Relaxed structures: amorphous Si80La15Zr5 oxynitride with 35% N

A learned potential made each cell by melting and quenching, and DFT then relaxed it at 0 K.

A cell of the glass, with its volume free (La6N22O40Si30Zr2), relaxed in r2SCAN+rVV10:
100
Lattice="10.7992 0 0 0 10.7992 0 0 0 10.7992" pbc="T T T"
O 10.266 2.353 0.088
O 8.354 4.1 0.2
N 8.506 8.413 0.442
Si 4.466 7.793 0.573
Si 6.497 1.098 0.789
Si 10.041 7.596 0.766
La 3.78 3.715 0.856
O 0.001 4.75 0.87
Si 0.733 1.652 1.018
O 6.04 4.719 1.18
N 0.506 8.648 1.199
O 4.942 0.978 1.282
N 3.965 9.229 1.265
O 7.292 10.638 1.399
Si 7.409 3.946 1.479
O 7.052 2.324 1.757
Si 8.021 9.291 1.802
O 0.007 0.512 1.905
N 1.588 2.787 1.863
O 4.396 6.752 1.903
Si 0.937 4.315 2.132
N 9.508 6.679 2.195
Si 4.315 10.506 2.223
N 2.254 5.276 2.318
Si 0.178 9.755 2.409
O 3.059 0.436 2.989
N 8.007 4.352 3.019
Si 3.185 6.431 2.995
N 7.193 8.254 2.976
N 9.366 9.397 3.002
O 4.73 3.366 3.122
Si 9.379 5.346 3.326
La 6.139 5.934 3.371
Si 8.882 7.757 3.398
O 5.419 10.259 3.444
O 10.737 4.447 3.465
O 2.702 7.794 3.769
O 1.039 9.946 3.815
Zr 6.264 2.648 4.069
O 3.983 5.678 4.218
Si 6.342 9.153 4.213
Si 2.22 0.2 4.392
N 9.058 6.59 4.649
La 2.758 3.707 4.796
O 5.502 7.903 4.937
N 1.339 1.468 5.118
O 7.353 9.84 5.214
O 6.223 4.321 5.27
O 0.868 6.761 5.301
Si 2.213 7.645 5.309
O 7.77 1.901 5.361
O 4.809 2.1 5.366
La 9.387 10.765 5.382
O 3.5 10.73 5.489
Si 10.144 7.067 5.958
O 1.905 9.03 6.04
O 3.371 6.997 6.338
Si 4.976 7.396 6.419
N 10.08 8.709 6.394
Si 4.234 1.034 6.45
O 9.249 3.626 6.52
O 1.273 4.473 6.675
Si 1.395 1.473 6.806
Si 5.773 4.468 6.833
Si 8.103 2.515 6.86
O 5.824 6.122 6.98
O 4.187 4.204 7.237
Si 0.723 9.189 7.176
N 2.977 1.902 7.328
Si 10.563 4.236 7.339
N 10.1 6.06 7.315
O 5.12 8.656 7.353
N 0.741 0.051 7.562
N 5.489 0.626 7.574
O 0.345 2.502 7.631
N 6.704 3.233 7.646
N 8.605 1.167 7.839
Si 3.404 3.206 8.41
O 1.21 8.326 8.449
Si 5.429 9.862 8.387
Si 5.978 1.965 8.623
La 2.076 6.071 8.579
Si 9.49 6.147 8.894
N 10.023 4.456 9.045
N 7.031 9.503 9.009
Si 7.954 0.153 9.11
Zr 10.55 1.117 9.055
O 8.006 6.817 9.12
O 4.685 2.647 9.336
O 4.232 9.971 9.405
N 2.533 4.045 9.527
N 6.871 1.288 9.938
O 9.334 10.625 9.899
Si 7.374 8.085 9.984
O 10.376 6.848 10.124
O 3.368 7.238 10.3
La 2.214 9.478 10.278
O 1.381 0.921 10.498
Si 9.909 3.933 10.622
O 5.968 7.665 10.716

A cell of the glass, with its volume free (La5N21O40Si30Zr2), relaxed in r2SCAN+rVV10:
98
Lattice="11.0475 0 0 0 11.0475 0 0 0 11.0475" pbc="T T T"
O 0.892 3.246 0.049
O 10.653 5.519 0.12
Si 5.382 7.603 0.103
O 1.761 9.765 0.175
N 4.925 5.952 0.351
O 10.073 1.463 0.573
Si 6.431 5.118 0.736
O 6.206 3.524 0.785
O 2.196 5.106 1.205
N 5.244 1.215 1.267
O 9.097 3.836 1.41
Si 3.583 5.988 1.502
O 5.783 8.049 1.592
O 3.776 10.032 1.639
O 2.936 7.489 1.668
Si 9.289 2.272 1.816
Si 6.269 2.41 1.938
N 7.765 1.607 2.196
O 6.974 5.627 2.154
Si 4.926 0.006 2.418
Si 2.978 8.787 2.63
N 9.294 10.291 2.604
Zr 0.089 0.146 2.814
N 6.325 10.207 2.848
O 4.051 5.417 2.919
Si 7.836 0.027 2.987
O 10.35 2.107 3.025
Si 5.879 8.56 3.121
N 1.491 9.382 3.145
O 5.703 3.04 3.327
O 1.814 1.337 3.57
Si 7.535 6.101 3.585
O 9.163 6.344 3.551
O 4.272 8.588 3.639
O 4.277 0.617 3.728
La 2.687 3.945 3.837
N 6.859 7.609 4.111
La 9.283 8.527 4.357
O 7.814 0.246 4.62
Si 2.945 0.83 4.638
N 7.371 4.854 4.73
Si 6.177 3.674 4.791
O 1.208 5.467 4.827
Si 1.323 9.638 4.824
N 10.933 10.628 4.84
La 9.776 4.402 5.079
O 4.762 4.329 5.407
O 3.253 2.224 5.462
N 2.644 10.478 5.5
Si 7.795 1.369 5.847
N 9.371 2.01 5.835
N 6.463 2.447 5.933
N 1.5 8.288 5.854
Si 10.524 0.781 6.045
Si 0.994 6.64 6.01
N 10.341 6.542 6.251
La 5.356 6.612 6.27
O 0.846 1.522 6.515
Si 2.791 9.238 6.744
O 4.119 8.337 6.753
Zr 4.489 2.725 6.944
O 8.711 8.641 6.889
N 7.589 0.282 7.181
O 1.991 6.151 7.221
O 10.141 10.769 7.307
N 4.72 0.675 7.431
Si 9.761 7.413 7.572
Si 8.685 10.136 7.623
O 1.101 3.747 7.823
Si 1.163 2.116 7.992
O 3.712 4.34 7.951
Si 6.18 0.289 8.082
Si 2.217 4.896 8.203
O 6.33 5.941 8.168
N 2.418 10.031 8.216
O 2.762 1.82 8.29
O 10.879 8.128 8.433
Si 3.443 0.285 8.506
O 8.813 6.583 8.581
O 6.135 9.764 8.561
N 0.26 1.399 9.182
Si 7.383 6.359 9.297
O 8.586 9.783 9.258
O 6.311 1.272 9.472
La 0.298 9.985 9.501
O 1.889 5.365 9.722
Si 7.071 9.365 9.822
O 9.611 3.459 9.937
N 3.995 0.118 10.164
N 6.789 7.754 10.166
Si 10.743 2.353 10.381
N 7.726 5.328 10.641
O 4.153 8.493 10.57
Si 5.551 0.576 10.742
Si 9.245 4.634 11.014
Si 1.114 4.854 11.042
Si 3.322 9.83 10.972
O 6.548 10.317 11.035

A cell of the glass, with its volume free (La6N22O40Si30Zr2), relaxed in r2SCAN+rVV10:
100
Lattice="11.0284 0 0 0 11.0284 0 0 0 11.0284" pbc="T T T"
N 5.893 2.835 0.159
Si 7.964 6.312 0.206
Si 5.423 7.653 0.287
O 4.644 0.552 0.37
Si 10.473 3.189 0.425
O 2.37 8.67 0.443
N 8.831 3.073 0.883
Si 1.039 9.588 0.868
O 8.538 7.538 1.043
Si 1.878 1.542 1.125
O 6.248 8.838 1.076
Si 7.879 9.006 1.133
O 7.357 5.205 1.185
Si 4.962 1.853 1.282
O 0.619 2.617 1.41
O 4.733 6.771 1.428
N 3.317 2.317 1.748
N 1.504 0.029 1.838
O 2.519 5.052 1.874
N 0.073 8.581 1.858
Si 8.453 4.33 2.043
O 9.797 5.209 2.056
Si 3.874 5.89 2.437
O 8.444 9.75 2.467
O 5.828 1.437 2.587
Si 3.168 3.702 2.694
La 0.349 6.38 3.037
Si 9.941 9.012 3.017
N 4.622 4.504 3.07
N 7.874 3.835 3.516
Si 1.265 10.875 3.542
O 3.135 6.798 3.575
N 9.44 7.649 3.89
N 10.722 10.213 3.921
O 2.243 3.534 4.048
O 10.646 3.62 3.957
La 6.965 0.361 4.149
O 2.542 10.076 4.156
N 8.988 1.5 4.47
Si 9.093 3.199 4.478
N 0.831 1.224 4.571
Si 0.899 2.885 4.653
Si 10.283 0.508 4.861
La 6.062 4.343 4.899
O 7.226 9.091 5.084
Si 3.393 7.032 5.196
Si 8.405 7.735 5.205
N 4.417 8.438 5.326
N 6.979 6.661 5.526
Si 2.863 9.336 5.594
N 1.981 7.822 5.746
Si 6.019 8.114 5.836
O 3.993 5.696 5.9
O 4.303 2.334 6.136
N 9.035 3.866 6.056
O 0.748 3.448 6.22
O 0.068 5.911 6.21
O 9.815 11.021 6.359
O 6.781 2.121 6.518
Si 10.485 4.495 6.611
N 9.317 8.114 6.63
O 2.46 10.338 6.763
O 5.609 10.912 6.832
Si 5.35 1.521 7.068
La 3.064 3.943 7.272
Zr 0.518 7.633 7.302
Si 9.436 9.669 7.257
N 6.152 8.278 7.527
La 8.814 2.121 7.778
Si 6.382 9.868 7.913
O 10.853 9.474 8.038
O 0.935 1.42 8.112
La 6.928 6.071 8.104
N 8.121 10.35 8.14
O 10.174 4.347 8.249
O 5.033 4.49 8.641
Zr 1.52 10.569 8.611
O 2.064 8.307 8.728
N 4.934 1.747 8.765
O 0.206 6.568 8.966
O 1.792 3.745 9.076
N 7.388 3.487 9.251
Si 1.108 2.352 9.417
Si 5.68 3.206 9.447
Si 10.394 5.374 9.53
N 3.385 10.325 9.457
N 6.088 10.381 9.519
Si 4.68 0.272 9.802
Si 7.725 10.7 9.786
O 8.857 5.93 9.918
O 10.605 2.333 10.044
Si 3.03 8.742 9.965
O 4.397 7.882 10.124
O 8.065 1.187 10.214
O 2.019 1.537 10.517
O 6.604 6.85 10.463
O 0.594 10.204 10.461
Si 7.599 2.694 10.778
O 10.915 4.663 10.867
O 8.435 9.763 10.864

A cell of the glass, with its volume free (La5N21O40Si30Zr2), relaxed in r2SCAN+rVV10:
98
Lattice="10.8191 0 0 0 10.8191 0 0 0 10.8191" pbc="T T T"
O 2.264 10.713 0.002
Si 10.574 2.136 0.255
O 6.767 10.455 0.272
Si 3.848 10.72 0.294
La 1.413 8.135 0.404
N 3.863 6.124 0.66
O 1.018 5.631 0.833
Si 6.911 8.904 0.801
N 4.066 9.003 0.812
O 0.974 3.047 0.887
O 8.511 8.694 0.857
O 5.919 2.186 0.972
Si 9.399 7.347 1.078
O 9.828 1.198 1.298
O 8.097 3.474 1.535
O 8.58 6.092 1.647
O 3.99 0.782 1.68
Si 0.954 4.398 1.873
O 10.554 7.894 2.034
Si 5.181 1.726 2.328
Si 3.614 5.826 2.318
O 6.572 9.028 2.412
O 1.871 9.428 2.433
Si 8.649 4.672 2.479
Si 3.379 8.892 2.529
N 2.546 4.463 2.601
O 3.014 7.285 2.828
N 10.353 4.405 2.902
La 8.976 0.091 3.005
O 6.212 0.66 2.989
O 4.895 5.555 3.336
N 4.837 2.975 3.438
Si 5.84 9.959 3.572
O 2.182 2.048 3.735
Si 3.134 3.348 3.759
N 7.47 4.838 3.791
N 4.278 9.459 3.823
Si 5.78 4.382 4.085
O 10.558 0.981 4.238
La 0.667 8.127 4.245
O 9.541 6.383 4.409
Si 10.659 5.131 4.461
O 1.189 5.929 4.598
O 7.271 7.614 4.729
Si 1.248 1.214 4.786
Si 7.986 6.17 4.805
N 9.441 9.333 4.976
N 6.712 10.144 5.009
O 1.886 10.566 5.115
O 3.116 3.927 5.281
Si 7.894 8.954 5.457
O 10.198 4.164 5.652
N 5.666 4.342 5.875
Zr 3.471 9.223 5.897
N 0.991 1.929 6.324
O 7.902 5.846 6.361
O 4.519 7.557 6.539
Si 4.117 3.967 6.55
N 1.716 8.493 6.58
Si 6.328 10.455 6.68
La 10.459 10.474 6.779
Si 6.889 4.818 7.087
O 7.553 9.355 7.082
N 4.637 10.406 7.084
N 3.855 2.473 7.443
Zr 10.195 3.427 7.442
N 6.444 1.124 7.539
Si 2.133 2.126 7.528
O 3.594 5.225 7.536
N 7.935 3.64 7.646
O 9.211 1.485 7.695
O 10.307 7.646 7.724
Si 4.561 6.596 7.81
Si 4.736 1.024 8.043
Si 1.063 8.107 8.043
Si 7.723 2.059 8.135
O 2.318 0.701 8.338
N 5.986 5.765 8.283
O 1.357 3.254 8.422
O 10.318 5.16 8.54
Si 9.76 6.628 8.863
O 8.19 6.912 8.913
O 1.601 6.943 9.051
N 0.738 9.442 9.071
O 4.128 7.423 9.18
Si 1.356 0.075 9.498
Si 6.922 6.274 9.638
N 4.749 0.701 9.815
O 0.282 1.219 9.846
N 7.404 2.092 9.84
La 2.218 4.918 9.778
O 9.634 3.278 10.325
O 7.36 4.879 10.362
O 10.096 7.083 10.436
Si 6.258 1.118 10.581
Si 8.04 3.453 10.705
N 6.284 7.544 10.723
Si 4.566 7.481 10.788

A cell of the glass, with its volume free (La6N22O40Si30Zr2), relaxed in r2SCAN+rVV10:
100
Lattice="10.908 0 0 0 10.908 0 0 0 10.908" pbc="T T T"
Si 4.715 8.404 0.066
N 6.336 7.784 0.165
O 0.408 3.534 0.309
N 4.85 4.683 0.478
O 10.342 5.952 0.476
O 1.656 7.191 0.502
N 9.306 1.622 0.685
N 6.409 1.273 0.765
Si 5.157 0.153 1.105
Si 2.066 0.64 1.219
Si 10.654 2.517 1.382
Si 0.36 6.935 1.379
O 3.838 8.339 1.394
O 3.689 0.745 1.565
O 7.87 5.94 1.64
Si 7.906 1.241 1.672
Si 6.814 7.128 1.69
O 1.802 9.94 1.712
Si 4.759 5.197 2.033
O 3.13 5.584 1.974
N 0.866 1.467 2.054
O 10.447 8.105 2.101
N 8.326 10.651 2.296
O 5.491 6.581 2.455
N 5.517 10.117 2.493
O 10.003 3.502 2.57
O 0.767 6.01 2.745
O 7.715 2.39 2.857
O 7.408 8.148 2.871
Si 7.103 9.814 3.042
La 10.67 10.416 3.023
Zr 3.561 9.411 3.102
Si 2.301 6.039 3.323
La 9.243 6.134 3.343
O 4.985 4.315 3.372
Si 8.971 2.944 3.724
O 3.697 2.248 4
N 2.773 7.498 4.042
O 2.37 10.889 4.049
O 2.533 4.766 4.336
O 9.673 1.617 4.428
Si 3.876 3.793 4.423
O 7.242 9.993 4.659
N 8.717 4.215 4.803
Si 2.677 1.338 4.891
O 4.463 9.277 5.233
O 1.581 2.273 5.529
O 9.263 7.444 5.51
Si 2.396 7.669 5.693
O 1.041 6.75 5.937
O 4.269 3.87 5.988
La 6.911 8.458 5.988
Si 9.621 1.399 6.066
N 1.957 9.268 6.128
O 10.537 10.893 6.144
O 3.645 0.744 6.175
Si 3.528 10.032 6.343
Si 9.215 4.185 6.4
N 8.044 1.271 6.627
Si 10.446 7.046 6.561
O 10.176 2.872 6.685
O 3.507 7.162 6.897
O 10.121 5.469 6.957
Si 0.6 9.842 6.979
La 5.764 2.502 7.055
La 1.829 4.074 7.104
O 7.907 4.194 7.4
O 8.491 9.652 7.621
N 10.718 8.386 7.689
O 6.178 10.482 7.662
Si 7.719 0.177 7.822
N 3.885 9.599 7.989
Si 4.219 7.909 8.198
O 1.241 10.732 8.157
O 5.914 7.778 8.266
O 2.032 2.38 8.389
Si 9.439 8.938 8.79
O 4.25 4.735 8.939
Si 4.947 10.64 8.894
Si 1.233 1.222 9.109
N 5.115 1.382 9.07
Si 7.935 4.379 9.056
O 10.532 1.543 9.217
O 8.463 7.674 9.163
N 7.89 0.73 9.418
N 1.304 5.208 9.384
O 9.459 4.395 9.521
N 6.877 5.624 9.473
N 6.737 3.268 9.57
Si 6.941 7.264 9.551
N 3.774 7.522 9.775
Si 5.572 4.55 9.903
Si 6.525 1.644 10.008
N 10.012 9.922 9.998
Si 9.476 0.659 10.129
La 1.637 9.198 10.162
Si 10.852 4.799 10.292
N 1.903 0.575 10.477
Zr 2.947 5.643 10.469
N 4.896 10.053 10.524

A cell of the glass, with its volume free (La6N22O40Si31Zr), relaxed in r2SCAN+rVV10:
100
Lattice="10.8991 0 0 0 10.8991 0 0 0 10.8991" pbc="T T T"
O 2.773 1.343 0.006
Si 8.136 4.656 0.011
N 8.577 6.284 0.019
N 0.49 6.053 0.265
N 9.738 1.639 0.389
Si 3.975 5.348 0.378
Si 8.274 0.844 0.533
N 1.045 3.206 0.837
Si 0.57 7.63 1.042
O 6.805 8.106 1.111
O 4.282 10.232 1.107
Si 1.093 4.88 1.314
O 5.234 5.9 1.281
O 2.008 8.298 1.286
La 4.873 1.464 1.376
O 8.191 3.938 1.469
Si 10.873 1.979 1.623
N 2.73 5.31 1.626
O 0.776 0.576 2.129
N 7.682 1.233 2.139
O 10.573 7.558 2.409
Si 8.467 2.773 2.578
O 4.497 3.478 2.708
Si 6.911 8.302 2.7
O 0.475 5.153 2.804
N 10.067 2.568 2.981
Si 3.299 4.516 3.086
O 7.465 9.754 3.132
La 3.353 8.051 3.248
O 7.973 7.267 3.432
O 5.531 7.943 3.437
Si 7.062 0.348 3.536
La 6.197 5.131 3.462
N 5.48 0.813 3.65
Si 10.807 6.432 3.567
Si 1.019 10.89 3.661
O 2.368 10.07 3.816
O 7.729 3.226 3.95
O 2.14 3.657 3.865
O 3.921 5.679 4.015
O 10.727 9.929 4.31
O 9.616 5.755 4.44
O 0.881 1.373 4.605
O 0.825 7.394 4.595
Si 4.883 1.503 5.01
O 3.305 1.675 5.017
Si 1.978 2.513 4.971
Si 8.425 6.799 4.964
O 7.618 0.45 5.221
Si 10.874 8.658 5.334
La 9.608 2.585 5.369
O 5.496 2.981 5.544
N 7.091 6.001 5.553
N 9.377 7.911 5.885
N 5.118 0.548 6.438
O 1.452 3.165 6.386
Si 6.72 10.792 6.504
O 6.472 9.177 6.585
N 0.463 9.019 6.957
O 10.651 0.894 7.055
Si 5.23 3.251 7.124
Si 6.408 6.063 7.057
O 9.341 4.023 7.181
O 5.258 4.833 7.389
N 5.023 7.104 7.371
Si 9.96 7.966 7.532
O 2.356 0.272 7.572
O 3.739 2.787 7.553
Si 3.977 0.227 7.688
Si 2.366 3.742 7.664
N 2.6 5.341 7.719
Si 0.725 10.609 7.663
Si 5.477 8.619 7.774
N 7.287 0.218 8.127
O 6.375 2.681 8.116
O 4.162 9.522 8.086
Si 8.927 5.203 8.243
Si 3.995 5.995 8.247
N 7.47 6.055 8.318
N 10.135 6.48 8.474
N 9.136 9.023 8.553
Si 6.322 1.335 8.999
La 10.322 2.165 9.045
O 4.745 0.837 9.075
O 1.688 3.061 9.066
Si 7.747 9.745 9.099
O 6.413 8.733 9.183
N 0.412 10.666 9.357
O 9.058 4.122 9.628
N 4.262 6.324 9.89
Si 10.043 9.688 9.906
Si 10.069 6.704 10.219
O 6.914 1.485 10.52
O 6.59 4.635 10.516
Zr 6.47 6.733 10.549
N 8.493 10.302 10.546
Si 2.328 2.842 10.617
La 2.749 9.908 10.584
O 3.689 3.764 10.713
N 10.6 8.318 10.682
